Relaxed surfaces of Mn2CoSi (F-43m)

Miller indices refer to the conventional cell with roughly a = 5.6 Å. A slab's termination, or an adsorbate's site, needn't be the most stable one. Unless it was free, the lattice is the bulk crystal's, which may come from another functional.

A (110) slab (6 Co, 12 Mn and 6 Si atoms, net moment 14 μB), relaxed in r2SCAN:
24
Lattice="3.9861 0 0 0 5.6371 0 0 0 24.2452" pbc="T T F"
Mn 1.993 1.451 7.032
Mn 0 5.602 7.015
Si 1.993 4.109 7.132
Co 0 2.891 7.192
Co 1.993 0.009 9.106
Si 0 1.438 9.127
Mn 1.993 2.8 9.16
Mn 0 4.248 9.153
Mn 0 0.013 11.142
Mn 1.993 1.405 11.126
Co 0 2.811 11.135
Si 1.993 4.226 11.094
Mn 1.993 2.832 13.104
Mn 0 4.224 13.119
Co 1.993 5.63 13.11
Si 0 1.407 13.152
Mn 1.993 1.429 15.092
Co 0 2.828 15.139
Si 1.993 4.257 15.119
Mn 0 5.618 15.085
Co 1.993 0.073 17.053
Si 0 1.291 17.113
Mn 1.993 2.784 17.23
Mn 0 4.27 17.213

A (100) slab (4 Co, 8 Mn and 4 Si atoms, net moment 8.4 μB), relaxed in r2SCAN with the first 8 atoms held:
16
Lattice="3.9861 0 0 0 3.9861 0 0 0 24.145" pbc="T T F"
Mn 1.993 0 9.959
Si 0 1.993 9.959
Mn 0 0 11.368
Co 1.993 1.993 11.368
Si 1.993 0 12.777
Mn 0 1.993 12.777
Co 0 0 14.186
Mn 1.993 1.993 14.186
Mn 0 1.993 6.931
Si 1.993 0 7.199
Co 0 0 8.522
Mn 1.993 1.993 8.545
Si 0 1.993 15.648
Mn 1.993 0 15.696
Co 1.993 1.993 16.999
Mn 0 0 17.393

A (331) slab (8 Co, 16 Mn and 8 Si atoms, net moment 16.2 μB), relaxed in r2SCAN with the first 12 atoms held:
32
Lattice="3.9861 0 0 1.993 8.6874 0 0 0 24.3027" pbc="T T F"
Co 3.986 3.658 10.373
Mn 1.993 2.286 10.696
Mn 3.986 0.914 11.02
Si 3.986 8.23 11.343
Co 1.993 6.858 11.666
Mn 3.986 5.487 11.99
Mn 1.993 4.115 12.313
Si 3.986 2.743 12.636
Co 1.993 1.372 12.96
Mn 0 0 13.283
Mn 3.986 7.316 13.606
Si 1.993 5.944 13.93
Mn 1.993 8.612 7.125
Si 3.986 7.129 7.475
Co 1.993 5.988 7.853
Mn 3.986 4.573 8.015
Mn 1.993 3.176 8.299
Si 3.986 1.788 8.84
Co 1.993 0.472 9.003
Mn 1.993 7.796 9.424
Mn 3.986 6.394 9.766
Si 1.993 5.045 10.063
Co 3.986 4.581 14.298
Mn 1.993 3.205 14.549
Mn 3.986 1.752 14.933
Co 1.993 7.766 15.46
Si 1.993 0.306 15.593
Mn 3.986 6.468 16.075
Mn 1.993 5.014 16.324
Si 3.986 3.548 16.606
Co 1.993 2.343 16.751
Mn 3.986 0.779 17.28

A (531) slab (11 Co, 22 Mn and 11 Si atoms, net moment 23.4 μB), relaxed in r2SCAN with the first 16 atoms held:
44
Lattice="6.9041 0 0 -1.1507 6.8075 0 0 0 24.5232" pbc="T T F"
Mn 0 3.501 10.475
Mn 5.753 5.641 10.713
Co 5.753 0.973 10.951
Si 4.603 3.112 11.19
Mn 3.452 5.252 11.428
Mn 3.452 0.584 11.666
Co 2.301 2.723 11.904
Si 1.151 4.863 12.142
Mn 1.151 0.195 12.381
Mn 0 2.334 12.619
Co 5.753 4.474 12.857
Si 4.603 6.613 13.095
Mn 4.603 1.945 13.334
Mn 3.452 4.085 13.572
Co 2.301 6.224 13.81
Si 2.301 1.556 14.048
Co 4.624 0.63 7.223
Mn 2.48 4.9 7.344
Si 3.553 2.673 7.424
Mn 2.327 0.283 7.776
Co 1.266 2.533 8.118
Si 0.045 4.552 8.322
Mn 5.721 6.747 8.396
Mn 5.793 2.172 8.707
Co 4.627 4.283 9.018
Si 3.401 6.372 9.315
Mn 3.463 1.7 9.571
Mn 2.337 3.903 9.739
Co 1.123 6.018 10.012
Si 1.155 1.37 10.22
Mn 1.13 3.684 14.272
Mn -0.006 5.857 14.51
Co -0.01 1.193 14.759
Si 5.745 3.336 15.002
Mn 4.562 5.469 15.173
Mn 4.609 0.748 15.629
Co 3.448 2.944 15.728
Si 2.206 4.946 15.952
Mn 2.308 0.387 16.339
Mn 1.113 2.594 16.596
Co -0.121 4.806 16.656
Si 6.801 0.059 16.889
Mn 5.555 2.319 17.377
Mn 4.374 4.597 17.441

A (531) slab (11 Co, 22 Mn and 11 Si atoms, net moment 22.8 μB), relaxed in r2SCAN with the first 16 atoms held:
44
Lattice="6.9041 0 0 -1.1507 6.8075 0 0 0 24.5232" pbc="T T F"
Si 4.603 3.112 10.475
Mn 3.452 5.252 10.713
Mn 3.452 0.584 10.951
Co 2.301 2.723 11.19
Si 1.151 4.863 11.428
Mn 1.151 0.195 11.666
Mn 0 2.334 11.904
Co 5.753 4.474 12.142
Si 4.603 6.613 12.381
Mn 4.603 1.945 12.619
Mn 3.452 4.085 12.857
Co 2.301 6.224 13.095
Si 2.301 1.556 13.334
Mn 1.151 3.696 13.572
Mn 0 5.835 13.81
Co 0 1.167 14.048
Mn 2.527 0.087 6.992
Co 1.2 2.348 7.362
Si 0.109 4.462 7.611
Mn -1.067 6.664 7.695
Mn 5.732 2.06 7.954
Co 4.732 4.31 8.354
Si 3.458 6.318 8.587
Mn 3.435 1.717 8.711
Mn 2.34 3.916 8.893
Co 1.157 6.001 9.309
Si 1.162 1.323 9.562
Mn 0.016 3.449 9.766
Mn 5.772 5.639 10.017
Co 5.742 0.966 10.208
Si 5.739 3.293 14.273
Mn 4.55 5.428 14.536
Mn 4.596 0.808 14.744
Co 3.445 2.913 14.955
Si 2.293 5.006 15.282
Mn 2.215 0.34 15.605
Co -0.133 4.645 15.873
Mn 1.328 2.658 16.165
Si 5.623 6.629 16.297
Mn 5.847 2.185 16.565
Co 3.377 6.544 16.829
Mn 4.317 4.269 16.94
Si 3.49 1.794 17.112
Mn 1.417 5.057 17.686

A (211) slab (9 Co, 18 Mn and 9 Si atoms, net moment 21.1 μB), relaxed in r2SCAN with the first 12 atoms held:
36
Lattice="3.9861 0 0 0 9.7638 0 0 0 23.4854" pbc="T T F"
Mn 1.993 0 10.592
Si 1.993 2.441 10.592
Co 1.993 4.882 10.592
Mn 1.993 7.323 10.592
Co 0 1.627 11.743
Mn 0 4.068 11.743
Mn 0 6.509 11.743
Si 0 8.95 11.743
Mn 1.993 0.814 12.893
Mn 1.993 3.255 12.893
Si 1.993 5.696 12.893
Co 1.993 8.137 12.893
Mn 0 7.448 6.983
Mn 0 0.223 7.07
Si 0 2.637 7.247
Co 0 4.954 7.206
Mn 1.993 4.054 8.246
Mn 1.993 6.521 8.177
Co 1.993 1.638 8.268
Si 1.993 9 8.291
Mn 0 0.836 9.433
Co 0 8.134 9.403
Mn 0 3.277 9.507
Si 0 5.686 9.471
Co 0 4.866 14.036
Mn 0 7.303 13.968
Mn 0 9.734 14.021
Si 0 2.418 14.116
Co 1.993 1.606 15.213
Mn 1.993 6.547 15.223
Si 1.993 9.023 15.325
Mn 1.993 4.079 15.384
Co 0 7.923 16.206
Si 0 5.601 16.304
Mn 0 0.623 16.45
Mn 0 3.11 16.637

A (111) slab (4 Co, 8 Mn and 4 Si atoms, net moment 8 μB), relaxed in r2SCAN with the first 6 atoms held:
16
Lattice="3.9861 0 0 -1.993 3.452 0 0 0 26.4848" pbc="T T F"
Si 1.993 1.151 11.208
Co 0 0 12.022
Mn 0 2.301 12.836
Mn 1.993 1.151 13.649
Si 0 0 14.463
Co 0 2.301 15.277
Mn 0 0 7.109
Si 0 2.301 8.089
Co 1.993 1.151 8.697
Mn 0 0 9.569
Mn 0 2.301 10.43
Mn 1.993 1.151 16.066
Mn 0 0 17.027
Si 0 2.301 18.316
Co 1.993 1.151 18.467
Mn 0 0 19.603

A (210) slab (18 Co, 36 Mn and 18 Si atoms, net moment 38.8 μB), relaxed in r2SCAN:
72
Lattice="5.6371 0 0 0 12.605 0 0 0 25.6245" pbc="T T F"
Mn 4.222 2.232 7.007
Si 1.451 2.01 7.209
Mn 2.952 6.804 7.483
Mn 5.6 0.059 7.578
Co 2.803 0.172 7.777
Co 0 6.427 7.865
Mn 1.492 4.514 8.179
Mn 4.115 10.712 8.181
Si 1.559 10.794 8.325
Si 4.318 4.582 8.43
Mn 5.631 8.818 8.751
Co 0.02 2.621 9.023
Mn 2.877 2.62 9.056
Co 2.728 8.852 9.07
Mn 1.374 0.68 9.632
Si 4.203 0.67 9.663
Si 1.432 6.905 9.683
Mn 4.2 6.974 9.68
Co 5.599 11.342 10.188
Mn 0.032 5.048 10.332
Co 2.824 5.033 10.315
Mn 2.807 11.375 10.273
Si 1.402 3.156 10.916
Mn 4.248 3.173 10.936
Si 4.182 9.447 10.877
Mn 1.337 9.458 10.896
Co 2.814 1.27 11.545
Mn 5.622 1.27 11.548
Mn 2.784 7.576 11.598
Co 5.624 7.569 11.598
Si 1.388 11.965 12.123
Mn 4.213 11.965 12.147
Mn 1.41 5.681 12.196
Si 4.237 5.693 12.166
Co 0.019 3.782 12.812
Mn 2.826 3.782 12.812
Co 2.782 10.084 12.812
Mn 5.583 10.084 12.812
Mn 1.41 1.882 13.429
Si 4.237 1.87 13.459
Si 1.388 8.203 13.501
Mn 4.213 8.203 13.478
Mn 2.784 12.592 14.027
Co 5.624 12.599 14.026
Co 2.814 6.293 14.079
Mn 5.622 6.293 14.077
Si 1.402 4.407 14.708
Mn 4.248 4.391 14.688
Mn 1.337 10.71 14.729
Si 4.182 10.721 14.748
Mn 0.032 2.515 15.293
Co 2.824 2.53 15.309
Mn 2.807 8.793 15.352
Co 5.599 8.826 15.436
Mn 4.2 0.589 15.945
Si 1.432 0.658 15.941
Mn 1.374 6.883 15.993
Si 4.203 6.893 15.961
Co 0.02 4.942 16.601
Mn 2.877 4.943 16.569
Co 2.728 11.316 16.554
Mn 5.631 11.35 16.873
Si 4.318 2.981 17.195
Si 1.559 9.374 17.3
Mn 1.492 3.05 17.446
Mn 4.115 9.456 17.444
Co 0 1.136 17.76
Co 2.803 7.391 17.848
Mn 5.6 7.504 18.047
Mn 2.952 0.759 18.142
Si 1.451 5.553 18.415
Mn 4.222 5.331 18.618

A (210) slab (9 Co, 18 Mn and 9 Si atoms, net moment 19.7 μB), relaxed in r2SCAN with the first 16 atoms held:
36
Lattice="5.6371 0 0 -2.8186 6.3025 0 0 0 24.9943" pbc="T T F"
Mn 0 5.042 10.291
Co 2.819 5.042 10.291
Mn -1.409 3.151 10.922
Si 1.409 3.151 10.922
Mn 0 1.261 11.552
Co 2.819 1.261 11.552
Si -1.409 5.672 12.182
Mn 1.409 5.672 12.182
Co 0 3.782 12.812
Mn 2.819 3.782 12.812
Mn 1.409 1.891 13.443
Si 4.228 1.891 13.443
Co 0 0 14.073
Mn 2.819 0 14.073
Mn -1.409 4.412 14.703
Si 1.409 4.412 14.703
Mn 4.213 2.126 6.999
Si 1.448 1.917 7.203
Mn 5.594 0.006 7.619
Co 2.806 0.097 7.797
Mn 1.377 4.334 8.139
Si -1.291 4.473 8.395
Co -0.015 2.525 9.043
Mn 2.858 2.567 9.05
Mn 1.388 0.644 9.652
Si 4.202 0.63 9.682
Mn 0.038 2.491 15.31
Co 2.838 2.529 15.323
Si 1.483 0.614 15.984
Mn 4.204 0.575 15.999
Co -0.007 4.928 16.585
Mn 2.851 5.008 16.823
Si -1.287 2.982 17.253
Mn 1.5 2.982 17.4
Co 0.036 1.121 17.802
Mn 2.946 0.783 18.185

A (311) slab (7 Co, 14 Mn and 7 Si atoms, net moment 15.9 μB), relaxed in r2SCAN with the first 10 atoms held:
28
Lattice="3.9861 0 0 -1.993 6.6101 0 0 0 25.7527" pbc="T T F"
Si 0 6.009 10.964
Mn 0 3.606 11.389
Mn 0 1.202 11.814
Co 1.993 5.408 12.239
Si 1.993 3.005 12.664
Mn 1.993 0.601 13.089
Mn 0 4.807 13.514
Co 0 2.404 13.939
Si 0 0 14.364
Mn 1.993 4.206 14.788
Co 0 1.335 7.206
Mn 1.993 3.14 7.641
Si 1.993 5.645 7.634
Mn 1.993 0.665 8.383
Co 0 4.824 8.777
Si 0 2.416 9.271
Mn 0 0.029 9.76
Mn 1.993 4.194 10.041
Co 1.993 1.804 10.575
Mn 1.993 1.791 15.212
Co 0 5.971 15.621
Si 0 3.562 16.1
Mn 0 1.161 16.411
Mn 1.993 5.43 17.096
Co 1.993 2.924 17.382
Si 1.993 0.566 17.682
Mn 0 4.632 18.475
Mn 0 2.056 18.692

A (310) slab (12 Co, 24 Mn and 12 Si atoms, net moment 24.7 μB), relaxed in r2SCAN with the first 20 atoms held:
48
Lattice="5.6371 0 0 0 8.9131 0 0 0 24.9757" pbc="T T F"
Mn 0 1.783 10.705
Co 2.819 1.783 10.705
Mn 1.409 6.239 10.705
Si 4.228 6.239 10.705
Si 1.409 0 11.597
Mn 4.228 0 11.597
Co 0 4.457 11.597
Mn 2.819 4.457 11.597
Mn 1.409 2.674 12.488
Si 4.228 2.674 12.488
Mn 0 7.13 12.488
Co 2.819 7.13 12.488
Co 0 0.891 13.379
Mn 2.819 0.891 13.379
Si 1.409 5.348 13.379
Mn 4.228 5.348 13.379
Mn 0 3.565 14.27
Co 2.819 3.565 14.27
Mn 1.409 8.022 14.27
Si 4.228 8.022 14.27
Mn 0.108 0.402 6.816
Co 2.864 0.171 7.153
Mn 2.797 2.933 7.587
Mn 4.294 7.278 7.854
Si 1.525 7.304 7.975
Co 0.025 2.737 8.097
Mn 0.015 5.318 8.659
Mn 1.464 0.991 8.863
Si 4.249 0.998 8.884
Co 2.778 5.441 8.888
Mn 4.164 3.597 9.735
Si 1.448 3.549 9.798
Co 0.031 8.046 9.804
Mn 2.87 8.059 9.818
Si 1.381 1.762 15.153
Mn 4.192 1.772 15.18
Mn 2.864 6.215 15.187
Co 5.624 6.251 15.158
Mn 0.009 8.877 16.012
Si 4.346 4.414 16.091
Co 2.836 8.858 16.06
Mn 1.363 4.568 16.314
Co 5.613 2.574 16.935
Si 1.413 7.128 16.869
Mn 2.762 2.669 17.113
Mn 4.287 7.089 17.161
Si 4.272 0.819 17.767
Mn 1.359 0.612 17.984

A (310) slab (12 Co, 24 Mn and 12 Si atoms, net moment 25.6 μB), relaxed in r2SCAN:
48
Lattice="5.6371 0 0 0 8.9131 0 0 0 24.0844" pbc="T T F"
Mn 0.081 0.337 6.79
Mn 1.347 4.722 6.954
Co 2.822 0.078 7.219
Si 4.276 4.505 7.226
Mn 2.738 2.639 7.744
Mn 4.301 7.14 7.792
Co 5.631 2.764 8
Si 1.481 7.261 8.01
Mn 1.358 0.914 8.902
Si 4.255 0.894 8.898
Mn 0.046 5.41 8.942
Co 2.818 5.39 8.88
Si 1.384 3.567 9.801
Mn 4.181 3.561 9.756
Mn 2.84 8.024 9.829
Co 5.627 8.007 9.825
Co 2.808 1.778 10.709
Mn 5.609 1.797 10.707
Si 4.221 6.236 10.702
Mn 1.42 6.252 10.714
Si 1.392 0.006 11.599
Mn 4.219 0.003 11.603
Co 5.625 4.449 11.576
Mn 2.805 4.46 11.588
Mn 1.401 2.671 12.481
Si 4.211 2.668 12.486
Co 2.806 7.138 12.508
Mn 5.624 7.127 12.497
Mn 2.79 0.877 13.377
Co 5.627 0.896 13.376
Mn 4.239 5.335 13.37
Si 1.402 5.351 13.382
Mn 0.021 3.563 14.256
Co 2.809 3.58 14.26
Mn 1.362 8.026 14.328
Si 4.203 8.02 14.283
Mn 2.865 6.177 15.143
Si 1.436 1.78 15.186
Mn 4.176 1.76 15.183
Co 5.636 6.197 15.204
Si 4.299 4.326 16.075
Co 2.813 8.823 16.085
Mn 5.556 0.035 16.34
Mn 1.482 4.447 16.293
Co 0.004 2.596 16.866
Si 1.457 7.082 16.858
Mn 4.166 6.865 17.13
Mn 2.899 2.337 17.295

A (221) slab (11 Co, 22 Mn and 11 Si atoms, net moment 24.8 μB), relaxed in r2SCAN with the first 16 atoms held:
44
Lattice="3.9861 0 0 0 11.9582 0 0 0 24.145" pbc="T T F"
Mn 1.993 2.657 10.428
Si 0 8.636 10.428
Mn 0 1.329 10.898
Co 1.993 7.308 10.898
Si 1.993 0 11.368
Mn 0 5.979 11.368
Mn 1.993 4.65 11.838
Co 0 10.63 11.838
Si 0 3.322 12.307
Mn 1.993 9.301 12.307
Co 1.993 1.993 12.777
Mn 0 7.972 12.777
Mn 0 0.664 13.247
Si 1.993 6.643 13.247
Co 0 5.315 13.717
Mn 1.993 11.294 13.717
Co 1.993 5.921 7.142
Mn 0 11.89 7.127
Mn 0 4.531 7.564
Si 1.993 10.462 7.663
Mn 1.993 3.225 7.955
Co 0 9.366 8.147
Mn 1.993 8.002 8.499
Si 0 1.947 8.647
Mn 0 6.636 8.889
Co 1.993 0.659 8.951
Si 1.993 5.298 9.504
Mn 0 11.317 9.511
Co 0 3.988 9.971
Mn 1.993 9.965 10.011
Mn 1.993 3.972 14.168
Si 0 9.966 14.191
Mn 0 2.573 14.692
Co 1.993 8.645 14.663
Mn 0 7.28 15.336
Si 1.993 1.211 15.49
Co 0 11.943 15.499
Mn 1.993 5.924 15.708
Si 0 4.536 16.133
Mn 1.993 10.729 16.226
Co 1.993 3.328 16.454
Mn 0 9.418 16.695
Si 1.993 8.055 16.931
Mn 0 1.835 17.144

A (511) slab (10 Co, 20 Mn and 10 Si atoms, net moment 21.5 μB), relaxed in r2SCAN with the first 16 atoms held:
40
Lattice="3.9861 0 0 -1.993 10.3561 0 0 0 24.8575" pbc="T T F"
Si 0 2.301 10.395
Co 0 8.438 10.666
Mn 1.993 4.219 10.937
Mn 0 0 11.208
Si 0 6.137 11.479
Co 1.993 1.918 11.751
Mn 1.993 8.055 12.022
Mn 0 3.836 12.293
Si 0 9.973 12.564
Co 1.993 5.753 12.836
Mn 0 1.534 13.107
Mn 0 7.671 13.378
Si 1.993 3.452 13.649
Co 1.993 9.589 13.92
Mn 0 5.37 14.192
Mn 1.993 1.151 14.463
Si 1.993 1.283 7.24
Mn 0 3.175 7.496
Co 1.993 7.435 7.513
Mn 0 9.182 7.558
Si 1.993 5.119 8.278
Co 0 0.819 8.423
Mn 0 6.835 8.681
Mn 1.993 2.775 9.038
Si 1.993 8.851 9.314
Co 0 4.585 9.596
Mn 1.993 0.349 9.755
Mn 1.993 6.538 10.171
Si 1.993 7.291 14.791
Co 0 3.046 15.001
Mn 0 9.166 15.35
Mn 1.993 4.956 15.481
Si 0 0.754 15.777
Co 0 6.84 16.169
Mn 1.993 2.753 16.655
Si 0 4.565 16.809
Mn 1.993 8.821 17.038
Co 1.993 0.354 17.143
Mn 1.993 6.176 17.599
Mn 0 1.548 18.214
